Relaxed structures from a DFT study of these cases:
- an O vacancy with added H near the interface of amorphous HfO2 on amorphous In3GaZn2O8
- an O vacancy near the interface of amorphous HfO2 on amorphous In3GaZn2O8

They can include metastable forms and reference structures, such as a clean host or a free molecule. Learned potentials proposed many of the starting structures, and made any amorphous part.

A periodic cell (Ga10HHf40In30O159Zn20, charge +1), relaxed in HSE06:
260
Lattice="11 0 0 0 11 0 0 0 26.6804" pbc="T T T"
O 4.325 5.829 0.318
In 1.766 9.238 0.275
H 4.705 0.431 0.597
Zn 5.971 1.572 0.639
Ga 0.798 4.11 0.748
O 3.586 8.385 0.705
O 10.432 5.428 0.898
In 9.633 1.822 0.992
O 0.377 7.822 1.132
O 6.812 10.014 1.278
O 7.016 5.246 1.425
Zn 6.83 7.267 1.381
O 8.774 7.466 1.598
In 9.827 9.34 1.811
In 2.013 1.027 1.882
O 0.577 2.586 1.869
O 0.811 10.264 1.903
Zn 5.614 3.927 2.019
O 1.889 5.117 1.95
In 3.668 6.542 2.113
In 4.905 9.551 2.062
O 9.215 0.252 2.413
In 8.854 5.272 2.378
Ga 0.736 6.509 2.438
O 6.452 2.179 2.484
O 3.534 2.259 2.517
Zn 7.264 0.302 2.701
O 9.181 3.195 2.77
O 5.401 7.611 2.751
O 3.196 10.473 2.88
O 2.14 7.442 3.214
Zn 2.991 3.875 3.334
O 4.626 5.016 3.329
O 10.467 6.012 3.636
In 1.629 9.343 3.729
Zn 4.276 1.001 3.814
O 5.723 10.665 3.753
Zn 7.694 2.567 3.935
O 10.338 9.101 3.913
In 10.991 3.344 4.023
O 0.631 1.298 4.325
O 7.911 5.627 4.266
In 9.945 0.107 4.543
In 5.785 6.491 4.608
In 9.233 7.408 4.687
O 1.798 4.054 4.787
O 7.27 8.081 4.843
O 8.007 0.685 4.866
O 3.448 1.26 5.51
In 6.601 9.856 5.463
O 7.056 3.104 5.679
O 9.791 3.696 5.653
O 3.823 6.878 5.655
O 1.874 9.283 5.769
Ga 8.088 4.663 5.885
In 1.517 1.125 6.275
In 2.588 5.266 6.274
O 6.307 5.506 6.355
O 10.652 0.006 6.539
O 4.745 9.656 6.465
O 9.893 7.918 6.566
Ga 3.357 8.418 6.552
Ga 4.234 0.384 6.93
In 7.629 1.435 6.904
Zn 5.5 3.582 6.903
Zn 0.326 9.149 6.99
O 7.513 10.377 7.231
O 5.571 1.544 7.383
O 3.824 4.242 7.518
O 8.8 5.306 7.481
O 0.998 5.505 7.515
In 10.564 3.96 7.683
O 2.717 0.284 7.938
O 0.836 2.243 7.93
Ga 9.141 7.041 7.958
O 9.065 2.293 8.062
Zn 6.36 6.05 8.175
O 2.802 8.075 8.274
In 10.281 0.554 8.575
O 7.524 7.564 8.734
O 6.33 4.069 8.81
O 0.47 9.746 8.876
Zn 1.455 6.704 9.013
In 7.035 9.673 9.115
O 10.397 7.009 9.306
Zn 5.429 1.32 9.409
Zn 2.128 1.915 9.366
In 2.603 9.773 9.536
In 4.306 4.452 9.568
O 5.022 10.388 9.583
O 7.292 1.237 9.743
In 8.015 3.34 9.752
O 10.025 4.22 9.798
O 5.267 6.406 9.83
O 9.038 10.03 9.759
O 3.987 2.441 9.891
O 2.659 5.644 10.265
Ga 10.497 8.786 10.276
O 10.425 1.188 10.52
O 1.315 8.017 10.729
O 2.314 0.433 10.753
Ga 9.789 5.889 10.79
In 6.999 7.045 10.987
In 3.773 7.176 11.125
O 1.651 2.954 11.194
O 7.998 5.256 11.164
O 6.638 9.059 11.175
In 8.528 0.578 11.267
O 9.153 7.647 11.338
O 3.566 9.137 11.542
Ga 5.157 10.122 11.54
In 10.612 3.019 11.576
Zn 0.753 0.37 11.85
O 8.517 2.698 11.773
In 3.559 1.906 11.925
O 4.044 4.056 12.107
In 2.031 4.773 12.118
O 10.796 9.676 12.1
O 5.421 0.873 12.233
O 10.87 5.221 12.175
O 5.397 6.741 12.544
In 1.313 8.31 12.799
Zn 8.047 4.204 12.903
O 8.058 10.692 13.034
In 9.112 8.788 13.089
O 10.828 1.51 13.158
O 2.59 6.587 13.193
Ga 4.977 5.087 13.266
O 2.62 1.002 13.572
O 5.198 9.85 13.679
O 6.393 4.087 13.799
O 10.691 7.483 13.873
O 1.239 3.934 13.963
Zn 5.867 8.043 13.975
O 7.724 7.743 14.11
Hf 6.36 0.407 14.204
Zn 3.372 10.361 14.332
O 9.188 4.607 14.421
Hf 10.972 5.575 14.377
Zn 9.787 0.739 14.694
Hf 1.193 2.031 14.679
O 2.224 8.764 14.675
O 4.322 5.294 15.005
O 5.213 1.923 15.097
Hf 3.139 6.984 15.342
O 8.078 0.452 15.39
O 0.491 10.959 15.402
Zn 8.293 6.711 15.567
O 10.444 2.45 15.659
O 4.892 7.973 15.674
Hf 5.824 3.892 15.764
O 1.489 5.916 15.835
O 2.467 2.372 16.231
O 5.869 10.767 16.191
O 10.01 5.949 16.264
O 3.124 10.714 16.294
O 7.483 2.805 16.39
Hf 9.251 3.865 16.431
O 6.961 5.441 16.384
Hf 1.373 9.738 16.661
Hf 4.342 1.212 16.837
O 7.639 7.935 17.068
Hf 5.813 8.934 17.196
Hf 7.783 0.916 17.309
O 4.662 3.397 17.341
O 2.507 7.825 17.295
O 10.803 8.291 17.386
O 0.143 4.116 17.601
Hf 0.646 6.418 17.646
O 9.471 10.68 17.669
Hf 2.019 3.317 17.903
O 9.254 2.076 18.233
O 8.633 4.649 18.225
O 5.941 1.276 18.324
Hf 7.079 6.019 18.342
Hf 9.041 8.805 18.337
O 5.306 7.388 18.429
O 4.495 9.893 18.535
O 7.223 10.025 18.524
O 1.292 10.663 18.48
O 3.364 1.894 18.678
O 2.189 5.18 18.723
O 0.901 2.131 19.12
Hf 10.489 0.564 19.215
O 5.979 4.811 19.335
Hf 3.604 8.14 19.347
Hf 5.229 3.002 19.424
Hf 10.056 3.671 19.418
O 10.693 5.873 19.512
O 8.357 7.179 19.485
O 1.494 7.719 19.752
O 9.998 9.48 20.023
Hf 5.905 10.714 20.021
Hf 2.498 0.67 20.072
O 6.81 2.446 20.507
Hf 1.533 5.779 20.632
O 4.512 1.045 20.726
O 9.831 1.933 20.684
O 8.732 4.492 20.739
O 3.622 6.593 20.676
O 2.729 9.706 20.738
O 5.106 9.056 20.92
O 0.643 0.185 20.999
O 0.486 3.987 21.034
O 4.282 3.704 21.144
Hf 9.316 6.342 21.117
Hf 0.718 9.074 21.183
O 7.345 10.688 21.375
O 2.297 1.919 21.71
O 0.112 6.986 21.89
Hf 7.483 3.495 21.965
Hf 0.309 2.142 22.053
O 8.047 7.615 22.059
Hf 4.384 5.496 22.228
O 6.405 5.21 22.36
O 2.256 5.624 22.541
Hf 4.134 2.179 22.617
Hf 3.923 9.133 22.564
Hf 8.254 9.524 22.587
O 1.981 8.556 22.821
O 10.257 9.42 22.817
O 4.202 0.05 23.12
O 8.847 5.393 23.071
O 8.932 2.594 23.214
O 6.197 2.316 23.253
O 4.829 7.375 23.262
O 0.594 0.694 23.737
O 4.064 4.048 23.653
Hf 7.227 6.604 23.749
O 0.434 3.263 23.793
Hf 1.357 6.872 23.809
O 7.254 8.685 24.16
O 8.587 10.885 24.271
O 3.189 1.87 24.538
Hf 9.743 4.227 24.492
Hf 7.582 1.719 24.593
Hf 10.528 10.268 24.698
O 3.766 9.213 24.827
O 10.918 5.938 24.901
O 5.731 5.773 24.963
O 2.822 6.31 25.033
Hf 4.048 0.157 25.181
O 6.07 0.24 25.17
Hf 1.135 1.958 25.261
O 8.003 3.565 25.32
O 0.584 8.532 25.268
O 8.375 6.331 25.469
Hf 3.885 4.348 25.629
Hf 4.505 7.404 25.567
Hf 7.324 9.802 25.981
O 10.803 0.623 26.193
O 10.562 3.173 26.185
Zn 6.864 4.793 26.249
O 2.151 3.557 26.27
O 9.295 9.202 26.289
O 2.365 0.283 26.446
Hf 10.004 7.101 26.358
O 6.189 8.156 26.418
O 7.881 1.184 26.614
O 5.308 3.307 26.631

A periodic cell (Ga10Hf40In30O160Zn20), relaxed in r2SCAN:
260
Lattice="11 0 0 0 11 0 0 0 26.6804" pbc="T T T"
O 3.134 0.47 0.294
O 4.359 5.775 0.309
O 4.553 0.226 0.629
O 3.519 8.323 0.649
In 1.814 9.575 0.579
Zn 6.17 1.594 0.656
Ga 0.846 4.083 0.699
O 10.467 5.391 0.821
In 9.71 1.735 1.199
O 0.433 7.967 1.166
O 6.743 10.063 1.247
O 6.976 5.259 1.39
Zn 6.841 7.306 1.373
O 0.323 10.948 1.368
O 8.803 7.458 1.539
In 9.817 9.383 1.823
O 1.927 5.139 1.882
O 0.494 2.805 2.006
Zn 5.561 3.959 1.985
In 3.658 6.543 2.078
In 4.769 9.544 2.081
In 8.827 5.268 2.315
Ga 0.746 6.519 2.379
In 1.738 1.106 2.522
O 9.054 0.209 2.586
O 6.225 2.124 2.614
O 3.392 2.318 2.587
O 5.395 7.616 2.716
O 2.699 10.145 2.662
Zn 7.156 0.179 2.809
O 9.023 3.179 2.771
O 4.612 5.018 3.34
Zn 2.929 3.975 3.393
O 2.146 7.256 3.362
O 10.503 5.894 3.586
Zn 4.566 1.348 3.742
O 5.532 10.62 3.78
O 10.47 9.084 3.902
Zn 7.632 2.522 3.963
In 10.892 3.58 4.034
In 1.664 9.075 4.134
O 7.911 5.647 4.241
O 0.518 1.417 4.313
In 9.896 0.073 4.643
In 5.782 6.51 4.593
In 9.238 7.41 4.664
O 7.26 8.11 4.803
O 7.905 0.669 4.941
O 1.794 3.931 4.938
O 3.413 1.147 5.313
In 6.594 9.863 5.515
O 7.016 3.116 5.691
O 9.743 3.775 5.716
O 3.892 6.866 5.777
Ga 8.042 4.696 5.89
O 1.944 9.022 6.138
In 1.524 1.446 6.235
In 2.577 5.288 6.319
O 6.284 5.505 6.353
O 10.758 0.078 6.576
O 9.838 8.027 6.559
O 4.783 9.647 6.607
Ga 4.176 0.396 6.813
Ga 3.514 8.315 6.832
Zn 5.457 3.604 6.881
In 7.583 1.463 6.976
Zn 0.287 9.19 7.106
O 7.553 10.387 7.283
O 5.498 1.547 7.355
O 3.77 4.175 7.548
O 8.719 5.396 7.512
O 0.96 5.637 7.522
In 10.509 4.077 7.731
O 2.688 0.455 7.872
O 0.815 2.396 7.969
Ga 9.073 7.154 7.951
O 9.042 2.352 8.107
Zn 6.444 6.035 8.172
In 10.302 0.615 8.593
O 3.034 8.068 8.623
O 6.327 4.031 8.782
O 7.474 7.64 8.763
O 0.531 9.781 8.968
Zn 1.352 6.707 9.092
In 7.008 9.751 9.164
O 10.32 7.072 9.3
Zn 5.37 1.328 9.371
Zn 2.086 2.092 9.406
In 2.648 10.01 9.477
In 4.336 4.452 9.592
O 7.237 1.165 9.723
O 4.882 10.423 9.652
In 7.997 3.362 9.785
O 10.013 4.285 9.839
O 5.335 6.372 9.786
O 9.064 10.052 9.787
O 3.978 2.458 9.925
O 2.674 5.655 10.229
Ga 10.495 8.807 10.331
O 10.418 1.26 10.537
In 3.757 7.386 10.681
O 2.279 0.559 10.773
Ga 9.763 5.953 10.817
O 1.196 7.85 10.809
In 6.975 7.095 11.05
O 1.631 3.042 11.205
O 7.966 5.285 11.181
O 6.538 9.106 11.175
In 8.528 0.596 11.275
O 9.114 7.693 11.384
In 10.593 3.084 11.64
O 3.423 9.17 11.63
Ga 5.058 10.154 11.612
O 8.47 2.713 11.794
Zn 0.734 0.406 11.863
In 3.546 1.97 11.969
O 4.031 4.098 12.111
In 2.028 4.878 12.099
O 10.814 9.712 12.122
O 10.842 5.277 12.205
O 5.404 0.914 12.267
O 5.236 6.835 12.478
In 1.366 8.363 12.82
Zn 8.078 4.269 12.919
O 8.027 10.69 13.036
O 10.789 1.525 13.169
Ga 4.973 5.169 13.223
In 9.121 8.818 13.156
O 2.257 6.502 13.464
O 2.593 1.008 13.588
O 5.163 9.866 13.675
O 6.398 4.173 13.765
Zn 5.805 8.043 13.949
O 1.213 3.923 13.953
O 10.678 7.584 13.965
O 7.661 7.684 14.033
Hf 6.347 0.424 14.196
O 9.241 4.661 14.41
Hf 0.066 5.666 14.396
Zn 3.359 10.385 14.356
Zn 9.777 0.732 14.694
Hf 1.174 2.063 14.681
O 2.24 8.787 14.739
O 4.326 5.32 14.984
O 5.206 1.957 15.068
O 8.074 0.43 15.387
Hf 3.116 6.961 15.386
O 0.469 10.951 15.389
Zn 8.307 6.712 15.515
O 10.422 2.433 15.674
Hf 5.825 3.921 15.724
O 4.88 7.985 15.668
O 1.526 5.836 15.957
O 2.466 2.405 16.219
O 5.84 10.778 16.164
O 7.494 2.822 16.336
O 10.027 5.99 16.274
O 3.107 10.756 16.309
Hf 9.261 3.896 16.39
O 6.966 5.463 16.356
Hf 1.363 9.743 16.639
Hf 4.339 1.245 16.815
O 7.646 7.955 17.021
Hf 5.815 8.946 17.167
Hf 7.79 0.936 17.294
O 4.676 3.432 17.32
O 2.521 7.831 17.329
O 10.813 8.314 17.378
O 0.123 4.109 17.606
O 9.483 10.68 17.639
Hf 0.639 6.446 17.69
Hf 2.002 3.333 17.899
O 9.243 2.072 18.216
O 8.611 4.644 18.197
O 5.942 1.294 18.289
Hf 7.073 6.03 18.317
Hf 9.038 8.808 18.313
O 5.309 7.386 18.399
O 4.502 9.897 18.522
O 7.233 10.042 18.506
O 1.301 10.662 18.474
O 3.361 1.913 18.665
O 2.204 5.171 18.748
O 0.898 2.127 19.127
Hf 10.489 0.548 19.193
O 5.978 4.833 19.339
Hf 3.6 8.136 19.305
Hf 5.233 3.018 19.392
Hf 10.024 3.668 19.389
O 10.669 5.881 19.496
O 8.346 7.184 19.467
O 1.475 7.697 19.723
O 10.002 9.468 20.005
Hf 5.922 10.716 20.006
Hf 2.505 0.666 20.056
O 6.811 2.439 20.478
O 9.782 1.912 20.644
Hf 1.53 5.757 20.634
O 4.522 1.047 20.695
O 8.713 4.5 20.717
O 3.636 6.628 20.682
O 2.745 9.689 20.713
O 5.15 9.056 20.896
O 0.648 0.171 20.982
O 0.45 4 20.994
O 4.29 3.687 21.12
Hf 9.317 6.339 21.107
Hf 0.744 9.051 21.157
O 7.368 10.712 21.363
O 2.3 1.885 21.733
Hf 7.484 3.486 21.947
O 0.121 6.949 21.89
Hf 0.263 2.133 21.992
O 8.077 7.632 22.055
Hf 4.396 5.481 22.207
O 6.425 5.198 22.343
O 2.28 5.551 22.504
Hf 3.958 9.076 22.535
Hf 4.176 2.144 22.576
Hf 8.278 9.555 22.578
O 2.002 8.507 22.81
O 10.306 9.404 22.757
O 4.259 0.006 23.06
O 8.873 5.37 23.083
O 8.959 2.609 23.172
O 4.909 7.335 23.23
O 6.248 2.292 23.253
O 0.179 0.867 23.644
O 4.107 4.004 23.634
O 0.526 3.333 23.705
Hf 7.22 6.633 23.733
Hf 1.347 6.783 23.816
O 7.241 8.735 24.127
O 8.655 10.882 24.272
Hf 9.789 4.176 24.448
O 3.238 1.811 24.506
Hf 7.667 1.704 24.584
Hf 10.649 10.111 24.613
O 3.85 9.163 24.775
Hf 1.24 1.952 25.047
O 5.771 5.737 24.96
O 10.997 5.741 24.955
O 2.882 6.254 24.972
Hf 4.125 0.077 25.137
O 0.372 8.228 25.073
O 6.13 0.281 25.168
O 8.088 3.549 25.373
O 8.413 6.445 25.418
O 1.311 10.85 25.537
Hf 3.93 4.313 25.61
Hf 4.512 7.38 25.584
Hf 7.372 9.809 25.98
O 10.644 2.733 26.138
O 2.147 3.565 26.173
Zn 6.901 4.779 26.226
Hf 10.068 7.103 26.3
O 9.378 9.316 26.271
O 6.223 8.145 26.383
O 8.01 1.132 26.629
O 5.348 3.247 26.638
